Relaxed structures from a DFT study of interstitial H in amorphous In-Ga-Zn oxide (In:Ga:Zn = 2:1:3)

They can include metastable forms and reference structures, such as a clean host or a free molecule. Learned potentials proposed many of the starting structures, and made any amorphous part.

A periodic cell (Ga12HIn24O90Zn36, charge +1), relaxed in r2SCAN:
163
Lattice="12.6289 0 0 0 12.6289 0 0 0 12.6289" pbc="T T T"
O 4.757 0.802 0.196
Zn 4.219 5.521 0.437
O 10.255 4.872 0.494
Zn 11.81 11.879 0.513
O 5.72 4.248 0.572
O 0.207 6.938 0.702
O 8.706 10.435 0.713
O 0.548 3.674 0.751
O 7.595 7.211 0.794
O 0.655 0.483 0.925
Zn 9.097 1.358 1.138
Zn 11.794 8.664 1.095
In 6.684 11.355 1.063
Zn 8.92 5.916 1.58
Zn 1.414 2.207 1.704
In 1.385 5.521 1.759
O 2.004 10.164 1.815
In 11.41 3.676 1.883
Zn 4.465 1.022 2.044
Zn 1.719 12.043 2.141
O 6.142 2.165 2.226
O 4.84 6.215 2.165
In 5.977 7.909 2.162
O 8.137 0.015 2.26
O 10.937 11.763 2.261
Ga 6.147 4.079 2.396
Ga 9.25 11.109 2.386
O 6.82 9.756 2.525
O 10.006 2.314 2.673
O 5.472 12.086 2.724
O 2.747 1.208 2.788
O 7.837 4.708 2.857
O 2.518 4.173 3.048
O 9.656 6.884 3.042
O 11.795 8.826 2.99
O 12.362 5.115 3.097
O 2.151 7.082 3.109
Ga 2.447 8.905 3.093
O 0.097 2.38 3.184
Zn 11.562 6.829 3.332
In 11.498 0.75 3.434
O 4.28 9.011 3.373
O 0.588 12.098 3.736
Ga 4.903 10.731 3.814
In 6.766 0.831 3.856
In 3.725 5.806 3.946
Zn 8.987 3.409 3.99
O 5.094 4.122 3.951
O 9.137 10.342 4.027
Zn 3.744 2.702 4.104
O 6.635 7.602 4.126
Zn 12.586 10.307 4.136
Ga 7.613 9.251 4.283
In 0.941 3.877 4.529
In 8.276 6.263 4.524
Zn 10.494 8.673 4.624
O 3.402 11.495 4.577
O 1.582 9.311 4.707
In 2.052 0.489 4.815
O 4.958 1.396 5.015
O 7.585 2.496 5.046
O 6.11 10.098 5.138
O 9.577 4.719 5.341
O 11.832 6.95 5.314
O 10.937 0.441 5.395
O 8.814 8.163 5.427
Zn 4.976 8.345 5.421
O 2.264 2.439 5.52
O 2.064 5.513 5.52
O 7.704 12.432 5.528
Zn 6.08 3.791 5.613
In 1.219 7.45 5.614
O 11.475 9.986 5.729
Zn 9.987 11.349 5.729
O 12.01 3.416 5.805
O 4.59 6.413 5.822
O 7.095 5.368 6.033
Zn 11.315 5.232 6.056
In 2.709 10.603 6.342
Ga 8.029 1.351 6.475
Ga 11.358 1.858 6.53
O 3.509 8.765 6.612
O 1.381 12.212 6.589
In 6.82 10.966 6.957
In 4.72 1.243 7.077
O 9.617 1.969 7.139
Zn 8.588 4.615 7.052
Zn 6.293 6.794 7.051
O 4.951 3.539 7.226
In 3.501 5.244 7.207
O 8.978 10.556 7.186
O 4.734 11.622 7.325
Zn 8.834 8.49 7.367
Zn 1.75 2.494 7.529
O 6.794 8.649 7.475
Zn 11.957 9.22 7.461
O 0.879 7.943 7.624
O 6.757 1.107 7.843
O 12.514 1.825 8.022
O 8.742 6.437 7.976
O 11.62 5.293 8.071
O 1.899 4.31 8.2
O 3.13 1.413 8.401
Zn 2.827 8.57 8.458
O 8.068 3.654 8.608
O 10.586 8.281 8.632
O 2.322 10.639 8.611
In 0.685 12.165 8.575
O 5.816 5.971 8.761
Ga 10.38 6.463 8.808
In 0.874 6.138 8.907
O 2.962 6.682 8.885
O 11.935 10.622 8.856
Zn 9.099 2.126 8.982
Zn 9.28 11.042 9.004
Ga 4.084 11.064 8.994
In 6.064 3.86 9.133
O 7.12 11.029 9.098
Zn 12.063 3.532 9.159
Zn 6.482 9.146 9.358
H 3.224 4.173 9.458
Zn 7.641 6.39 9.605
O 4.541 9.361 9.627
O 9.345 0.33 9.747
In 6.729 0.261 9.91
O 4.022 4.181 10.042
Zn 4.377 6.225 10.098
Zn 3.797 1.957 10.178
O 4.619 12.353 10.181
O 10.57 2.756 10.276
O 12.594 0.327 10.427
O 5.862 2.157 10.412
O 0.218 4.749 10.536
O 9.981 5.812 10.486
O 0.161 7.482 10.488
In 11.54 9.284 10.485
O 7.41 8.036 10.617
Ga 10.897 0.949 10.688
O 9.627 10.233 10.738
O 7.301 4.886 10.868
In 9.168 4.045 11.355
O 2.423 2.209 11.46
Zn 1.564 3.871 11.63
Zn 4.53 8.836 11.567
Zn 1.375 0.678 11.732
In 11.569 6.134 11.815
O 4.928 6.92 11.791
Zn 1.62 7.166 11.845
Zn 9.023 11.767 11.778
O 2.625 8.727 11.903
O 2.463 11.659 11.941
Ga 4.271 11.912 11.942
O 7.253 12.565 11.967
In 8.666 8.687 12.101
Zn 6.652 6.071 12.181
O 10.62 8.071 12.251
O 10.408 0.435 12.413
O 12.493 10.148 12.411
In 6.283 2.252 12.516
O 2.429 5.494 12.496
O 8.317 2.605 12.56
Ga 1.73 10.112 12.585
O 5.159 10.413 12.568

A periodic cell (Ga12HIn24O90Zn36, charge +1), relaxed in HSE06:
163
Lattice="12.6289 0 0 0 12.6289 0 0 0 12.6289" pbc="T T T"
O 4.757 0.799 0.211
Zn 4.284 5.519 0.404
O 10.248 4.865 0.487
Zn 11.803 11.902 0.528
O 5.579 4.11 0.651
O 0.19 6.905 0.695
O 8.723 10.455 0.715
O 0.554 3.666 0.757
O 7.623 7.272 0.791
O 0.676 0.47 0.923
Zn 9.074 1.369 1.148
Zn 11.82 8.653 1.085
In 6.687 11.344 1.077
Zn 8.875 5.898 1.569
Zn 1.416 2.192 1.712
In 1.392 5.511 1.753
O 1.991 10.162 1.843
In 11.418 3.672 1.866
Zn 4.485 1.001 2.065
O 4.794 6.288 2.144
In 6.004 7.9 2.17
Zn 1.716 12.049 2.172
O 8.128 0.006 2.267
O 6.17 2.105 2.286
O 10.929 11.8 2.273
Ga 6.139 4 2.409
Ga 9.253 11.125 2.392
O 6.853 9.732 2.506
O 10.012 2.331 2.662
O 5.481 12.058 2.75
O 2.76 1.2 2.81
O 7.802 4.696 2.851
O 2.502 4.178 3.05
O 9.628 6.853 3.032
O 11.789 8.809 2.987
O 12.363 5.101 3.076
O 2.13 7.084 3.125
Ga 2.454 8.899 3.107
O 0.088 2.366 3.174
Zn 11.527 6.8 3.303
O 4.276 9.034 3.402
In 11.489 0.76 3.461
O 0.578 12.098 3.761
In 6.764 0.805 3.892
O 5.071 4.118 3.946
In 3.718 5.798 3.913
Ga 4.882 10.748 3.861
Zn 8.964 3.41 3.98
O 9.143 10.354 4.027
Zn 3.734 2.686 4.126
O 6.635 7.608 4.13
Zn 12.598 10.287 4.144
Ga 7.618 9.26 4.269
In 0.929 3.862 4.509
In 8.268 6.266 4.526
Zn 10.497 8.671 4.617
O 3.388 11.511 4.618
O 1.595 9.283 4.735
In 2.029 0.483 4.84
O 4.963 1.394 5.041
O 7.582 2.49 5.06
O 6.132 10.109 5.131
O 9.554 4.719 5.332
O 11.794 6.933 5.285
O 10.924 0.457 5.411
O 8.81 8.169 5.404
Zn 4.962 8.344 5.364
O 2.235 2.427 5.51
O 2.038 5.497 5.501
Zn 6.075 3.797 5.603
In 1.161 7.404 5.559
O 7.68 12.438 5.57
O 11.484 9.972 5.735
Zn 10.004 11.335 5.741
O 11.993 3.409 5.768
O 4.549 6.421 5.8
Zn 11.294 5.214 6.05
O 7.082 5.384 6.026
In 2.683 10.595 6.351
Ga 8.021 1.357 6.494
Ga 11.345 1.878 6.542
O 1.369 12.202 6.616
O 3.631 8.86 6.654
Zn 8.569 4.615 7.044
Zn 6.257 6.795 7.048
In 6.827 10.924 6.968
In 4.75 1.237 7.088
O 9.603 2 7.145
O 4.946 3.563 7.221
In 3.473 5.228 7.16
O 8.982 10.553 7.197
Zn 8.85 8.481 7.347
O 4.794 11.65 7.35
Zn 1.746 2.487 7.536
O 6.823 8.635 7.5
Zn 11.985 9.203 7.468
O 0.907 7.914 7.57
O 6.77 1.165 7.884
O 8.808 6.433 7.937
O 12.499 1.865 8.023
O 11.651 5.301 8.061
O 1.915 4.311 8.192
O 3.154 1.421 8.377
Zn 2.863 8.556 8.422
O 8.061 3.701 8.646
O 10.607 8.279 8.639
O 2.353 10.643 8.607
In 0.705 12.129 8.598
O 5.862 5.967 8.774
Ga 10.423 6.466 8.804
O 2.974 6.671 8.84
In 0.894 6.132 8.895
O 11.999 10.581 8.881
Zn 9.091 2.151 8.99
Ga 4.117 11.051 8.982
Zn 9.246 11.054 9.019
In 6.051 3.852 9.125
O 7.121 11.023 9.109
Zn 12.051 3.542 9.18
H 3.234 4.175 9.417
Zn 6.502 9.114 9.38
Zn 7.716 6.309 9.54
O 4.567 9.361 9.639
O 9.349 0.337 9.746
In 6.703 0.251 9.917
O 4.02 4.183 10.012
Zn 4.379 6.212 10.057
Zn 3.786 1.965 10.162
O 4.617 12.338 10.189
O 10.546 2.766 10.296
O 12.593 0.337 10.404
O 5.853 2.157 10.408
O 0.234 4.755 10.534
O 9.996 5.788 10.466
O 0.168 7.467 10.471
In 11.552 9.271 10.485
O 7.46 7.981 10.644
Ga 10.895 0.959 10.681
O 9.641 10.233 10.742
O 7.295 4.931 10.934
O 2.405 2.208 11.43
In 9.136 4.054 11.385
Zn 1.584 3.886 11.646
Zn 4.46 8.877 11.572
Zn 1.377 0.67 11.725
O 4.878 6.956 11.75
In 11.57 6.119 11.797
Zn 9.02 11.787 11.772
Zn 6.713 6.431 11.948
Zn 1.614 7.155 11.856
O 2.576 8.74 11.921
O 2.472 11.656 11.953
Ga 4.276 11.916 11.952
O 7.232 12.53 11.957
In 8.719 8.73 12.112
O 10.646 8.069 12.224
O 10.407 0.445 12.403
O 12.486 10.159 12.428
In 6.246 2.258 12.506
O 2.449 5.502 12.519
O 8.278 2.589 12.551
Ga 1.714 10.134 12.612
O 5.152 10.42 12.589

A periodic cell (Ga12HIn24O90Zn36, charge -1), relaxed in r2SCAN:
163
Lattice="12.6289 0 0 0 12.6289 0 0 0 12.6289" pbc="T T T"
O 4.581 1.167 0.041
O 8.395 2.742 0.125
Zn 4.3 5.557 0.438
O 5.836 4.295 0.497
O 10.342 4.908 0.542
Zn 11.8 11.896 0.528
O 0.258 6.984 0.736
O 7.658 7.136 0.735
O 0.603 3.691 0.833
H 4.885 8.475 0.817
O 8.588 10.354 0.786
O 0.632 0.553 0.913
Zn 11.84 8.715 1.131
In 6.59 11.343 1.106
Zn 9.065 1.354 1.206
Zn 8.948 5.928 1.598
Zn 1.424 2.231 1.812
In 1.42 5.563 1.815
O 2.115 10.168 1.791
Zn 4.503 1.145 1.949
In 11.418 3.696 1.937
In 5.92 7.911 2.104
Zn 1.752 12.054 2.067
O 6.138 2.248 2.242
O 8.111 0.021 2.307
O 4.987 5.963 2.258
O 10.899 11.743 2.267
Ga 6.105 4.209 2.403
Ga 9.196 11.116 2.407
O 2.771 1.167 2.745
O 10.027 2.308 2.715
O 6.63 9.91 2.701
O 5.388 12.18 2.707
O 7.86 4.716 2.866
O 9.753 6.884 3.046
O 11.818 8.863 3.02
O 2.517 4.165 3.076
O 12.389 5.133 3.135
O 2.273 7.076 3.072
Ga 2.483 8.921 3.134
O 0.069 2.403 3.229
In 11.513 0.73 3.427
Zn 11.646 6.878 3.433
O 4.272 8.935 3.599
O 0.614 12.079 3.665
Ga 5.015 10.681 3.778
In 6.738 0.87 3.876
Zn 8.952 3.401 3.979
O 5.094 4.061 4.045
In 3.764 5.77 4.007
O 6.755 7.584 3.964
O 9.097 10.304 4.026
Zn 3.77 2.66 4.133
Zn 12.597 10.333 4.226
Ga 7.569 9.235 4.354
In 8.338 6.263 4.48
In 0.935 3.903 4.551
Zn 10.437 8.751 4.56
O 3.463 11.394 4.584
O 1.562 9.291 4.714
In 2.132 0.382 4.771
O 4.916 1.308 5.054
O 7.575 2.522 5.08
O 9.668 4.696 5.309
O 6.104 10.066 5.277
O 10.987 0.423 5.379
O 2.225 2.371 5.407
O 11.975 6.925 5.363
O 8.823 8.142 5.46
O 7.796 12.503 5.496
O 2.101 5.489 5.597
Zn 4.866 8.399 5.557
Zn 6.084 3.778 5.695
O 11.401 10.01 5.744
Zn 9.895 11.421 5.74
In 1.334 7.485 5.786
O 7.114 5.384 5.939
O 4.583 6.435 5.869
O 12.136 3.36 5.994
Zn 11.371 5.23 6.117
In 2.743 10.575 6.393
O 1.344 12.11 6.515
Ga 7.979 1.448 6.573
Ga 11.341 1.789 6.592
O 3.302 8.641 6.703
Zn 8.611 4.651 6.974
Zn 6.284 6.732 7.009
In 6.805 11.162 6.991
In 4.62 1.177 7.117
O 4.887 3.451 7.243
O 8.915 10.58 7.196
O 9.662 1.668 7.283
Zn 1.532 2.483 7.264
In 3.523 5.193 7.313
O 4.615 11.52 7.338
Zn 8.771 8.509 7.385
O 6.765 8.534 7.511
Zn 11.87 9.188 7.459
O 6.645 0.767 7.747
O 0.809 7.967 7.755
O 7.826 3.289 8.033
O 11.589 5.446 8.049
O 8.708 6.333 8.011
O 12.524 1.613 8.069
O 2.899 1.37 8.238
O 1.879 4.155 8.242
In 0.645 12.155 8.545
Zn 2.719 8.546 8.632
O 5.718 5.856 8.68
O 10.452 8.319 8.66
O 2.266 10.66 8.695
O 11.875 10.609 8.839
In 0.784 6.053 8.934
Ga 10.331 6.485 8.856
O 2.868 6.59 8.938
Zn 9.258 10.98 9.033
Zn 9.021 2.178 9.055
O 7.094 10.932 9.136
Ga 4.042 11.051 9.068
In 6.103 3.764 9.167
Zn 6.383 9.099 9.337
Zn 3.019 2.791 9.546
Zn 7.5 6.434 9.536
Zn 12.485 3.017 9.673
O 4.469 9.336 9.677
O 9.197 0.267 9.801
In 6.788 0.167 9.956
Zn 4.271 5.945 10.114
O 4.658 12.432 10.091
O 10.536 2.674 10.315
O 4.293 3.977 10.253
O 6.744 2.166 10.376
O 12.411 0.164 10.475
O 0.151 7.522 10.52
In 11.551 9.322 10.508
O 0.137 4.798 10.601
O 9.984 5.864 10.56
O 7.381 8.037 10.606
Ga 10.736 0.829 10.722
O 7.422 4.858 10.725
O 1.515 2.396 10.759
O 9.614 10.234 10.802
In 9.245 4.064 11.438
Zn 1.234 0.736 11.673
O 4.936 6.825 11.659
Zn 4.564 8.828 11.684
Zn 1.533 4.029 11.756
O 2.605 8.816 11.763
In 11.58 6.21 11.854
Zn 1.635 7.235 11.87
Zn 8.93 11.704 11.883
O 2.433 11.822 11.945
Ga 4.245 12.181 11.863
Zn 6.678 6.01 12.098
In 8.664 8.63 12.095
O 7.201 12.594 12.104
O 10.65 8.134 12.3
In 6.367 2.332 12.439
O 12.544 10.189 12.444
O 10.318 0.383 12.479
O 2.472 5.548 12.543
O 5.061 10.654 12.475
Ga 1.797 10.196 12.554

A periodic cell (Ga12HIn24O90Zn36, charge -1), relaxed in HSE06:
163
Lattice="12.6289 0 0 0 12.6289 0 0 0 12.6289" pbc="T T T"
O 4.597 1.147 0.049
O 8.376 2.716 0.096
O 5.818 4.292 0.518
O 10.336 4.894 0.537
Zn 4.292 5.578 0.455
Zn 11.797 11.901 0.537
O 0.232 6.954 0.734
O 7.663 7.146 0.742
O 0.599 3.68 0.842
O 8.592 10.348 0.795
O 0.649 0.535 0.896
H 4.862 8.462 0.86
Zn 11.842 8.704 1.114
In 6.592 11.338 1.107
Zn 9.062 1.361 1.208
Zn 8.942 5.925 1.609
Zn 1.406 2.204 1.814
In 1.414 5.552 1.817
O 2.104 10.162 1.793
Zn 4.501 1.126 1.948
In 11.421 3.695 1.931
In 5.931 7.908 2.11
Zn 1.744 12.047 2.081
O 8.097 0.025 2.301
O 6.116 2.253 2.263
O 4.99 5.964 2.275
O 10.877 11.781 2.268
Ga 6.091 4.213 2.418
Ga 9.185 11.13 2.411
O 10.029 2.326 2.71
O 6.634 9.909 2.697
O 5.395 12.172 2.713
O 2.772 1.161 2.753
O 7.845 4.721 2.875
O 2.292 7.067 3.039
O 11.803 8.856 3.006
O 2.505 4.172 3.086
O 12.39 5.117 3.127
O 9.749 6.867 3.059
Ga 2.494 8.907 3.122
O 0.054 2.392 3.222
In 11.504 0.733 3.443
Zn 11.644 6.863 3.42
O 4.273 8.943 3.601
O 0.603 12.078 3.674
Ga 5.018 10.679 3.78
In 6.716 0.877 3.871
Zn 8.944 3.416 3.987
In 3.754 5.768 4.006
O 6.763 7.592 3.958
O 9.1 10.306 4.02
Zn 3.761 2.659 4.146
O 5.076 4.066 4.055
Zn 12.612 10.306 4.219
Ga 7.569 9.242 4.348
In 0.93 3.891 4.541
In 8.332 6.273 4.487
Zn 10.437 8.743 4.549
O 3.466 11.4 4.591
O 1.57 9.261 4.697
In 2.126 0.371 4.769
O 4.916 1.315 5.064
O 7.57 2.515 5.083
O 9.649 4.713 5.32
O 11.977 6.923 5.344
O 6.108 10.069 5.27
O 10.977 0.42 5.384
O 2.202 2.354 5.393
O 8.819 8.151 5.449
Zn 4.862 8.397 5.545
O 7.755 12.488 5.475
O 2.088 5.495 5.586
Zn 6.087 3.796 5.694
O 11.416 9.987 5.742
Zn 9.929 11.38 5.746
In 1.32 7.482 5.778
O 7.112 5.402 5.941
O 4.563 6.434 5.874
O 12.119 3.363 5.958
Zn 11.365 5.234 6.112
In 2.776 10.6 6.404
Ga 7.991 1.405 6.531
O 1.363 12.11 6.518
Ga 11.346 1.797 6.579
O 3.311 8.672 6.693
Zn 8.596 4.673 6.989
Zn 6.268 6.724 7.037
In 6.804 11.152 6.984
In 4.66 1.197 7.119
O 9.649 1.725 7.235
O 4.895 3.485 7.248
O 8.91 10.587 7.198
Zn 1.558 2.454 7.266
In 3.496 5.179 7.292
O 4.64 11.535 7.344
Zn 8.758 8.498 7.376
O 6.753 8.545 7.502
Zn 11.882 9.175 7.471
O 6.672 0.8 7.743
O 0.826 7.949 7.742
O 12.53 1.601 8.04
O 11.604 5.472 8.04
O 8.72 6.371 8.016
O 7.858 3.367 8.133
O 2.954 1.391 8.228
O 1.871 4.148 8.225
In 0.64 12.136 8.532
Zn 2.743 8.535 8.604
O 5.765 5.878 8.723
O 10.466 8.323 8.672
O 2.284 10.681 8.682
In 0.79 6.052 8.933
Ga 10.344 6.493 8.855
O 2.875 6.572 8.912
O 11.916 10.587 8.852
Zn 9.049 2.18 9.025
Zn 9.219 10.983 9.045
O 7.085 10.953 9.122
Ga 4.055 11.052 9.065
In 6.108 3.786 9.191
Zn 6.389 9.101 9.334
Zn 3.027 2.808 9.544
Zn 7.541 6.427 9.571
Zn 12.498 3.006 9.684
O 4.471 9.338 9.673
O 9.201 0.285 9.779
In 6.784 0.178 9.961
Zn 4.289 5.964 10.103
O 4.671 12.409 10.103
O 4.294 4.002 10.242
O 10.546 2.67 10.321
O 12.414 0.189 10.44
O 6.655 2.157 10.392
O 9.998 5.837 10.544
O 0.143 7.517 10.519
In 11.541 9.31 10.502
O 0.147 4.807 10.595
O 7.4 8.057 10.611
Ga 10.734 0.825 10.714
O 1.529 2.4 10.761
O 7.437 4.864 10.774
O 9.622 10.236 10.802
In 9.249 4.052 11.442
Zn 1.241 0.72 11.65
O 4.933 6.829 11.672
Zn 4.548 8.83 11.687
Zn 1.518 4.032 11.766
In 11.569 6.204 11.841
O 2.593 8.808 11.788
Zn 1.616 7.232 11.884
Zn 8.932 11.694 11.893
O 2.444 11.811 11.936
Ga 4.256 12.167 11.868
Zn 6.668 6.013 12.122
In 8.664 8.636 12.105
O 7.199 12.552 12.088
O 10.64 8.127 12.283
In 6.343 2.356 12.44
O 12.542 10.189 12.444
O 10.319 0.375 12.463
O 5.057 10.645 12.5
O 2.463 5.547 12.563
Ga 1.793 10.2 12.556

A periodic cell (Ga12HIn24O90Zn36, charge -1), relaxed in r2SCAN:
163
Lattice="12.6289 0 0 0 12.6289 0 0 0 12.6289" pbc="T T T"
O 4.544 1.216 0.043
O 8.373 2.733 0.133
O 5.811 4.309 0.53
O 10.388 4.871 0.527
Zn 4.281 5.575 0.461
H 5.689 8.623 0.477
Zn 11.771 11.878 0.526
O 0.259 6.975 0.738
O 7.77 7.049 0.677
O 0.637 3.687 0.842
O 8.573 10.328 0.792
O 0.586 0.561 0.912
Zn 11.854 8.717 1.12
In 6.56 11.323 1.107
Zn 9.061 1.345 1.204
Zn 9.015 5.904 1.597
Zn 1.427 2.218 1.809
In 1.449 5.566 1.822
O 1.984 10.18 1.775
In 11.451 3.682 1.942
Zn 4.499 1.142 1.954
In 5.925 7.98 2.095
Zn 1.712 12.065 2.062
O 6.13 2.256 2.245
O 4.968 6.069 2.243
O 8.107 0.017 2.3
O 10.876 11.733 2.267
Ga 6.13 4.217 2.411
Ga 9.168 11.098 2.42
O 2.76 1.15 2.736
O 10.046 2.296 2.701
O 5.382 12.189 2.718
O 6.689 9.972 2.761
O 7.893 4.7 2.851
O 11.838 8.861 3.013
O 2.562 4.192 3.094
O 12.419 5.123 3.137
O 9.807 6.863 3.053
O 2.245 7.09 3.11
Ga 2.469 8.939 3.088
O 0.085 2.394 3.246
O 4.282 9.01 3.268
In 11.511 0.72 3.425
Zn 11.703 6.88 3.42
O 0.608 12.08 3.681
Ga 5.011 10.656 3.77
In 6.741 0.865 3.854
O 6.827 7.574 3.893
Zn 8.978 3.392 3.968
O 5.116 4.13 4.029
In 3.821 5.87 4.042
O 9.118 10.288 4.047
Zn 3.775 2.722 4.109
Zn 12.608 10.32 4.221
Ga 7.573 9.221 4.366
In 0.973 3.914 4.55
In 8.364 6.247 4.455
Zn 10.444 8.721 4.553
O 3.491 11.409 4.606
O 1.606 9.309 4.711
In 2.139 0.394 4.762
O 4.943 1.385 5.049
O 7.598 2.508 5.053
O 9.709 4.679 5.301
O 6.087 10.041 5.307
O 10.977 0.418 5.383
O 2.255 2.378 5.408
O 12.004 6.927 5.356
O 8.825 8.117 5.474
O 7.803 12.503 5.482
O 2.144 5.51 5.603
Zn 6.075 3.712 5.674
O 11.41 9.987 5.738
Zn 9.908 11.386 5.734
In 1.36 7.497 5.774
O 7.156 5.296 5.881
O 4.624 6.489 5.936
O 12.187 3.36 6.008
Zn 11.404 5.232 6.106
Zn 5.077 8.482 6.133
In 2.728 10.59 6.385
O 1.339 12.127 6.513
Ga 7.993 1.451 6.551
Ga 11.353 1.792 6.58
O 3.284 8.672 6.769
Zn 8.652 4.604 6.954
In 6.799 11.241 6.971
In 4.604 1.204 7.106
Zn 6.384 6.536 7.058
O 4.893 3.463 7.248
O 8.883 10.554 7.184
O 9.665 1.728 7.26
Zn 1.518 2.506 7.258
In 3.537 5.222 7.332
O 4.603 11.535 7.344
Zn 8.736 8.496 7.378
O 6.655 8.448 7.472
Zn 11.857 9.165 7.456
O 6.646 0.785 7.727
O 0.8 7.955 7.746
O 11.566 5.445 8.043
O 8.659 6.319 8.005
O 12.516 1.613 8.069
O 7.819 3.307 8.053
O 2.889 1.385 8.231
O 1.886 4.175 8.238
In 0.62 12.154 8.54
O 10.422 8.309 8.644
O 5.711 5.83 8.733
Zn 2.655 8.565 8.677
O 2.245 10.672 8.714
Ga 10.298 6.477 8.843
O 11.857 10.597 8.825
In 0.773 6.045 8.928
Zn 9.01 2.181 9.045
O 2.856 6.608 8.975
Zn 9.235 10.957 9.025
O 7.064 10.924 9.1
Ga 4.023 11.069 9.075
In 6.086 3.744 9.188
Zn 6.358 9.092 9.319
Zn 3.002 2.794 9.547
Zn 7.511 6.396 9.599
Zn 12.457 3.002 9.682
O 4.458 9.357 9.692
O 9.168 0.264 9.762
In 6.783 0.152 9.963
O 4.65 12.443 10.098
Zn 4.243 5.933 10.154
O 10.515 2.66 10.32
O 4.275 3.965 10.279
O 6.718 2.146 10.387
O 12.374 0.162 10.459
O 0.162 7.53 10.512
O 7.412 8.059 10.544
In 11.537 9.324 10.506
O 0.12 4.795 10.595
O 9.965 5.861 10.553
Ga 10.695 0.809 10.711
O 1.488 2.397 10.75
O 7.406 4.821 10.759
O 9.596 10.23 10.793
In 9.245 4.054 11.454
Zn 1.178 0.747 11.669
Zn 1.525 4.032 11.749
O 4.932 6.827 11.681
Zn 4.592 8.858 11.695
In 11.579 6.212 11.842
O 2.642 8.806 11.843
Zn 1.632 7.244 11.866
Zn 8.911 11.668 11.905
O 2.387 11.844 11.903
Ga 4.195 12.235 11.867
Zn 6.663 5.983 12.137
In 8.656 8.6 12.094
O 7.18 12.553 12.097
O 10.66 8.138 12.283
In 6.344 2.351 12.445
O 12.528 10.192 12.404
O 10.289 0.364 12.468
O 2.466 5.552 12.531
Ga 1.783 10.215 12.533
O 4.944 10.714 12.55

A periodic cell (Ga12HIn24O90Zn36, charge -1), relaxed in HSE06:
163
Lattice="12.6289 0 0 0 12.6289 0 0 0 12.6289" pbc="T T T"
O 4.566 1.196 0.046
O 8.354 2.711 0.107
O 5.794 4.311 0.55
O 10.386 4.856 0.521
Zn 4.274 5.593 0.475
H 5.725 8.608 0.499
Zn 11.77 11.886 0.537
O 0.234 6.947 0.737
O 7.798 7.045 0.66
O 8.578 10.319 0.803
O 0.607 0.543 0.895
O 0.634 3.676 0.853
Zn 11.855 8.706 1.105
In 6.562 11.316 1.111
Zn 9.058 1.352 1.204
Zn 9.013 5.901 1.605
Zn 1.409 2.193 1.813
In 1.44 5.556 1.826
O 1.978 10.176 1.778
Zn 4.499 1.126 1.95
In 11.454 3.68 1.936
In 5.9 7.991 2.121
Zn 1.707 12.059 2.076
O 8.093 0.022 2.294
O 6.111 2.265 2.261
O 4.964 6.076 2.262
O 10.857 11.771 2.269
Ga 6.117 4.222 2.424
Ga 9.159 11.112 2.423
O 2.764 1.15 2.747
O 10.047 2.314 2.697
O 5.388 12.187 2.723
O 6.687 9.983 2.766
O 7.875 4.709 2.86
O 11.826 8.855 3.002
O 2.545 4.198 3.105
O 12.417 5.107 3.131
O 9.804 6.847 3.067
O 2.26 7.084 3.081
Ga 2.473 8.93 3.082
O 0.069 2.382 3.239
O 4.28 9.026 3.265
In 11.499 0.724 3.443
Zn 11.699 6.866 3.411
O 0.597 12.081 3.689
In 6.724 0.876 3.848
Ga 5.014 10.663 3.776
O 6.835 7.59 3.889
Zn 8.97 3.41 3.973
O 5.095 4.132 4.033
In 3.803 5.86 4.043
O 9.12 10.295 4.043
Zn 3.765 2.715 4.12
Zn 12.62 10.298 4.218
Ga 7.574 9.235 4.363
In 0.964 3.901 4.541
In 8.355 6.259 4.459
Zn 10.442 8.718 4.542
O 3.49 11.416 4.613
O 1.613 9.285 4.701
In 2.13 0.384 4.762
O 4.946 1.392 5.059
O 7.593 2.506 5.051
O 9.691 4.698 5.308
O 12.007 6.926 5.34
O 6.09 10.05 5.307
O 10.97 0.417 5.39
O 2.23 2.361 5.395
O 8.821 8.128 5.462
O 7.77 12.5 5.463
O 2.127 5.516 5.593
Zn 6.076 3.729 5.668
O 11.421 9.97 5.739
Zn 9.934 11.354 5.742
In 1.346 7.495 5.768
O 7.151 5.314 5.881
O 4.6 6.481 5.94
O 12.168 3.364 5.976
Zn 11.395 5.237 6.102
Zn 5.083 8.482 6.132
In 2.754 10.611 6.396
Ga 8.003 1.426 6.516
O 1.354 12.124 6.517
Ga 11.356 1.801 6.571
O 3.294 8.701 6.758
Zn 8.636 4.621 6.964
In 6.799 11.25 6.964
In 4.641 1.224 7.108
Zn 6.358 6.522 7.078
O 9.655 1.773 7.221
O 8.874 10.56 7.186
Zn 1.542 2.479 7.261
O 4.899 3.493 7.251
In 3.509 5.207 7.311
O 4.623 11.55 7.346
Zn 8.726 8.483 7.368
O 6.646 8.441 7.467
Zn 11.867 9.153 7.467
O 6.67 0.807 7.72
O 0.818 7.94 7.735
O 12.525 1.603 8.043
O 11.584 5.472 8.036
O 8.675 6.345 8.008
O 7.839 3.36 8.123
O 2.941 1.404 8.222
O 1.88 4.169 8.223
In 0.616 12.136 8.528
Zn 2.672 8.555 8.649
O 10.433 8.311 8.652
O 2.262 10.692 8.7
O 5.756 5.843 8.773
Ga 10.312 6.483 8.842
O 11.9 10.573 8.841
In 0.78 6.042 8.93
Zn 9.031 2.179 9.02
O 2.863 6.59 8.951
Zn 9.193 10.956 9.038
O 7.053 10.942 9.086
Ga 4.036 11.069 9.069
In 6.095 3.761 9.207
Zn 6.364 9.092 9.313
Zn 3.008 2.807 9.548
Zn 7.547 6.393 9.622
O 9.169 0.276 9.745
Zn 12.468 2.987 9.696
O 4.461 9.359 9.688
In 6.781 0.157 9.974
Zn 4.263 5.947 10.142
O 4.663 12.421 10.109
O 10.518 2.656 10.325
O 4.281 3.982 10.27
O 12.375 0.189 10.426
O 6.649 2.136 10.399
O 9.979 5.836 10.539
O 0.157 7.522 10.511
O 7.429 8.075 10.545
In 11.53 9.313 10.504
O 0.128 4.8 10.592
Ga 10.69 0.805 10.704
O 1.502 2.4 10.755
O 7.42 4.824 10.796
O 9.604 10.229 10.793
In 9.247 4.045 11.459
Zn 1.188 0.728 11.646
O 4.926 6.832 11.693
Zn 4.572 8.858 11.696
Zn 1.509 4.034 11.762
In 11.569 6.206 11.831
Zn 1.614 7.241 11.882
O 2.627 8.8 11.866
Zn 8.916 11.652 11.919
O 2.402 11.832 11.899
Ga 4.21 12.216 11.871
In 8.658 8.598 12.102
O 7.18 12.506 12.081
Zn 6.656 5.993 12.152
O 10.658 8.134 12.262
In 6.321 2.381 12.442
O 12.526 10.194 12.406
O 10.29 0.356 12.453
Ga 1.778 10.219 12.538
O 2.457 5.551 12.556
O 4.948 10.701 12.57
